Relaxed structures from a DFT study of CH2CH adsorbed on Al/Sc-terminated Al3Sc(111)

They can include metastable forms and reference structures, such as a clean host or a free molecule. Learned potentials proposed many of the starting structures, and made any amorphous part.

A slab (Al48C2H3Sc16), relaxed in rev-vdW-DF2 with the first 32 atoms held:
69
Lattice="11.5808 0 0 -5.7904 10.0292 0 0 0 22.5" pbc="T T F"
Sc 0 0 6
Al 2.895 0 6
Sc 5.79 0 6
Al 8.686 0 6
Al -1.448 2.507 6
Al 1.448 2.507 6
Al 4.343 2.507 6
Al 7.238 2.507 6
Sc -2.895 5.015 6
Al 0 5.015 6
Sc 2.895 5.015 6
Al 5.79 5.015 6
Al -4.343 7.522 6
Al -1.448 7.522 6
Al 1.448 7.522 6
Al 4.343 7.522 6
Al 1.448 0.836 8.364
Al 4.343 0.836 8.364
Al 7.238 0.836 8.364
Al 10.133 0.836 8.364
Sc 0 3.343 8.364
Al 2.895 3.343 8.364
Sc 5.79 3.343 8.364
Al 8.686 3.343 8.364
Al -1.448 5.85 8.364
Al 1.448 5.85 8.364
Al 4.343 5.85 8.364
Al 7.238 5.85 8.364
Sc -2.895 8.358 8.364
Al 0 8.358 8.364
Sc 2.895 8.358 8.364
Al 5.79 8.358 8.364
Al 5.806 1.7 10.74
Sc 8.699 1.7 10.712
Al -2.931 6.7 10.74
Al 2.893 6.714 10.735
Sc 5.754 6.689 10.729
Al -4.321 9.157 10.75
Al -1.482 9.17 10.743
Sc 2.91 1.648 10.775
Al 0.028 1.711 10.778
Al -1.416 4.178 10.76
Al 1.425 4.173 10.771
Al 4.354 4.164 10.757
Al 7.185 4.163 10.753
Sc 0.001 6.71 10.776
Al 1.494 9.187 10.771
Al 4.321 9.203 10.764
Sc 8.638 4.951 13.031
Sc 2.877 5.063 13.048
Sc 0.072 0.003 13.055
Sc 5.802 0.003 13.056
Al 8.782 0.045 13.166
Al 7.213 2.52 13.228
Al 4.381 2.601 13.2
Al -0.029 4.983 13.244
Al 5.767 5.002 13.25
Al -1.615 7.355 13.151
Al 7.192 7.495 13.21
Al -1.402 2.514 13.281
Al 1.462 2.534 13.297
Al 1.454 7.62 13.301
Al 4.28 7.576 13.253
Al -2.81 10 13.346
C -1.359 8.849 14.473
C 0.137 8.668 14.814
H 0.626 9.542 15.318
H -2.008 8.82 15.363
H 0.289 7.813 15.494

A slab (Al48C2H3Sc16), relaxed in rev-vdW-DF2 with the first 32 atoms held:
69
Lattice="11.5808 0 0 -5.7904 10.0292 0 0 0 22.5" pbc="T T F"
Sc 0 0 6
Al 2.895 0 6
Sc 5.79 0 6
Al 8.686 0 6
Al -1.448 2.507 6
Al 1.448 2.507 6
Al 4.343 2.507 6
Al 7.238 2.507 6
Sc -2.895 5.015 6
Al 0 5.015 6
Sc 2.895 5.015 6
Al 5.79 5.015 6
Al -4.343 7.522 6
Al -1.448 7.522 6
Al 1.448 7.522 6
Al 4.343 7.522 6
Al 1.448 0.836 8.364
Al 4.343 0.836 8.364
Al 7.238 0.836 8.364
Al 10.133 0.836 8.364
Sc 0 3.343 8.364
Al 2.895 3.343 8.364
Sc 5.79 3.343 8.364
Al 8.686 3.343 8.364
Al -1.448 5.85 8.364
Al 1.448 5.85 8.364
Al 4.343 5.85 8.364
Al 7.238 5.85 8.364
Sc -2.895 8.358 8.364
Al 0 8.358 8.364
Sc 2.895 8.358 8.364
Al 5.79 8.358 8.364
Al 0.003 1.705 10.736
Al 5.77 1.669 10.726
Sc 8.695 1.651 10.724
Al 4.349 4.165 10.743
Al -2.891 6.712 10.735
Sc -0.003 6.701 10.717
Al 1.465 9.171 10.742
Sc 2.887 1.694 10.753
Al 7.186 4.132 10.818
Al -1.435 4.16 10.797
Al 1.406 4.182 10.775
Al 2.909 6.722 10.772
Sc 5.801 6.674 10.753
Al -4.339 9.203 10.752
Al -1.51 9.172 10.761
Al 4.319 9.176 10.77
Sc 2.924 5.026 13.049
Sc -0.04 9.98 13.019
Sc -0.044 0.089 13.056
Sc -2.923 5.063 13.075
Al -4.314 7.695 13.141
Al 7.176 2.305 13.187
Al 4.391 2.538 13.213
Al 0.029 5.051 13.222
Al -1.477 7.56 13.232
Al 2.866 9.954 13.182
Al 2.868 0.033 13.274
Al -1.519 2.65 13.348
Al 1.381 2.572 13.266
Al 5.818 5.04 13.321
Al 1.471 7.53 13.269
Al 4.355 7.543 13.289
C 8.276 3.332 14.501
C 7.379 4.546 14.847
H 8.64 2.796 15.394
H 7.894 5.399 15.356
H 6.565 4.246 15.528

A slab (Al48C2H3Sc16), relaxed in rev-vdW-DF2 with the first 32 atoms held:
69
Lattice="11.5808 0 0 -5.7904 10.0292 0 0 0 22.5" pbc="T T F"
Sc 0 0 6
Al 2.895 0 6
Sc 5.79 0 6
Al 8.686 0 6
Al -1.448 2.507 6
Al 1.448 2.507 6
Al 4.343 2.507 6
Al 7.238 2.507 6
Sc -2.895 5.015 6
Al 0 5.015 6
Sc 2.895 5.015 6
Al 5.79 5.015 6
Al -4.343 7.522 6
Al -1.448 7.522 6
Al 1.448 7.522 6
Al 4.343 7.522 6
Al 1.448 0.836 8.364
Al 4.343 0.836 8.364
Al 7.238 0.836 8.364
Al 10.133 0.836 8.364
Sc 0 3.343 8.364
Al 2.895 3.343 8.364
Sc 5.79 3.343 8.364
Al 8.686 3.343 8.364
Al -1.448 5.85 8.364
Al 1.448 5.85 8.364
Al 4.343 5.85 8.364
Al 7.238 5.85 8.364
Sc -2.895 8.358 8.364
Al 0 8.358 8.364
Sc 2.895 8.358 8.364
Al 5.79 8.358 8.364
Al -0.013 1.696 10.742
Al 5.802 1.689 10.743
Sc 8.675 1.672 10.726
Sc 0 6.698 10.708
Sc 5.798 6.707 10.694
Sc 2.902 1.683 10.757
Al -1.411 4.163 10.772
Al 1.437 4.184 10.775
Al 4.366 4.167 10.819
Al 7.217 4.174 10.761
Al -2.889 6.734 10.765
Al 2.895 6.698 10.799
Al -4.312 9.188 10.761
Al -1.466 9.188 10.759
Al 1.48 9.171 10.767
Al 4.307 9.182 10.765
Sc -2.883 5.023 13.047
Sc 5.779 10.028 13.045
Al 1.316 2.513 13.108
Al 5.856 5.028 13.114
Sc 0.006 10.022 13.051
Al 7.215 2.519 13.24
Al -0.027 5.014 13.213
Sc 2.904 4.963 13.206
Al 4.325 7.542 13.206
Al -2.887 9.99 13.2
Al -1.453 2.521 13.256
Al 4.411 2.489 13.311
Al -4.319 7.549 13.252
Al -1.456 7.533 13.252
Al 1.467 7.533 13.264
Al 2.886 9.996 13.253
C 3.278 3.192 14.875
H 2.688 2.365 15.305
H 3.945 5.194 15.368
C 3.29 4.337 15.62
H 2.712 4.463 16.54

A slab (Al48C2H3Sc16), relaxed in rev-vdW-DF2 with the first 32 atoms held:
69
Lattice="11.5808 0 0 -5.7904 10.0292 0 0 0 22.5" pbc="T T F"
Sc 0 0 6
Al 2.895 0 6
Sc 5.79 0 6
Al 8.686 0 6
Al -1.448 2.507 6
Al 1.448 2.507 6
Al 4.343 2.507 6
Al 7.238 2.507 6
Sc -2.895 5.015 6
Al 0 5.015 6
Sc 2.895 5.015 6
Al 5.79 5.015 6
Al -4.343 7.522 6
Al -1.448 7.522 6
Al 1.448 7.522 6
Al 4.343 7.522 6
Al 1.448 0.836 8.364
Al 4.343 0.836 8.364
Al 7.238 0.836 8.364
Al 10.133 0.836 8.364
Sc 0 3.343 8.364
Al 2.895 3.343 8.364
Sc 5.79 3.343 8.364
Al 8.686 3.343 8.364
Al -1.448 5.85 8.364
Al 1.448 5.85 8.364
Al 4.343 5.85 8.364
Al 7.238 5.85 8.364
Sc -2.895 8.358 8.364
Al 0 8.358 8.364
Sc 2.895 8.358 8.364
Al 5.79 8.358 8.364
Al -0.008 1.686 10.738
Al 5.798 1.679 10.738
Sc 8.686 1.668 10.712
Al 4.357 4.197 10.738
Sc 0.005 6.682 10.707
Al -4.335 9.186 10.736
Sc 2.9 1.683 10.751
Al -1.401 4.152 10.763
Al 1.43 4.179 10.754
Al 7.216 4.168 10.773
Al -2.887 6.715 10.764
Al 2.893 6.717 10.79
Sc 5.798 6.702 10.754
Al -1.491 9.185 10.806
Al 1.458 9.178 10.772
Al 4.298 9.177 10.768
Sc -2.861 5.014 13.041
Sc 5.779 10.013 13.038
Sc 5.739 0.035 13.104
Al 1.35 2.494 13.078
Sc 2.913 4.983 13.092
Al 7.297 2.541 13.19
Al 4.463 2.599 13.192
Al -1.43 7.468 13.202
Al -1.43 2.513 13.259
Al 0.014 4.979 13.261
Al 5.844 5.021 13.254
Al 1.466 7.529 13.27
Al 4.317 7.522 13.28
Al -4.282 7.551 13.277
Al -2.925 9.993 13.323
Al 2.888 9.998 13.266
C 4.252 0.976 14.517
H 5.092 0.51 15.101
C 3.751 2.192 15.178
H 2.69 2.287 15.427
H 4.404 2.641 15.938

A slab (Al48C2H3Sc16), relaxed in rev-vdW-DF2 with the first 32 atoms held:
69
Lattice="11.5808 0 0 -5.7904 10.0292 0 0 0 22.5" pbc="T T F"
Sc 0 0 6
Al 2.895 0 6
Sc 5.79 0 6
Al 8.686 0 6
Al -1.448 2.507 6
Al 1.448 2.507 6
Al 4.343 2.507 6
Al 7.238 2.507 6
Sc -2.895 5.015 6
Al 0 5.015 6
Sc 2.895 5.015 6
Al 5.79 5.015 6
Al -4.343 7.522 6
Al -1.448 7.522 6
Al 1.448 7.522 6
Al 4.343 7.522 6
Al 1.448 0.836 8.364
Al 4.343 0.836 8.364
Al 7.238 0.836 8.364
Al 10.133 0.836 8.364
Sc 0 3.343 8.364
Al 2.895 3.343 8.364
Sc 5.79 3.343 8.364
Al 8.686 3.343 8.364
Al -1.448 5.85 8.364
Al 1.448 5.85 8.364
Al 4.343 5.85 8.364
Al 7.238 5.85 8.364
Sc -2.895 8.358 8.364
Al 0 8.358 8.364
Sc 2.895 8.358 8.364
Al 5.79 8.358 8.364
Al -0.027 1.665 10.745
Sc 2.904 1.675 10.701
Al 5.796 1.678 10.72
Sc 8.654 1.664 10.705
Al 1.448 4.212 10.726
Sc -0.002 6.703 10.736
Sc 5.789 6.685 10.7
Al -1.449 9.188 10.723
Al -1.426 4.164 10.782
Al 4.363 4.162 10.811
Al 7.189 4.164 10.773
Al -2.903 6.728 10.769
Al 2.906 6.704 10.817
Al -4.31 9.194 10.827
Al 1.504 9.164 10.757
Al 4.347 9.194 10.831
Al 1.175 2.644 12.974
Sc 8.652 5.04 13.047
Sc 0.03 10.02 13.001
Sc 0.131 0.133 13.226
Al 4.36 2.49 13.238
Al 7.175 2.523 13.249
Al 10.011 2.557 13.214
Sc 2.87 4.944 13.162
Al -4.347 7.536 13.202
Al -1.469 7.554 13.247
Al -0.056 5.045 13.262
Al 5.762 5.008 13.255
Al 1.486 7.536 13.264
Al 4.348 7.534 13.288
Al -2.819 9.977 13.259
Al 2.92 10.011 13.265
C 1.836 1.307 14.371
C 2.813 2.463 14.766
H 1.238 0.953 15.248
H 2.291 3.323 15.25
H 3.563 2.147 15.519
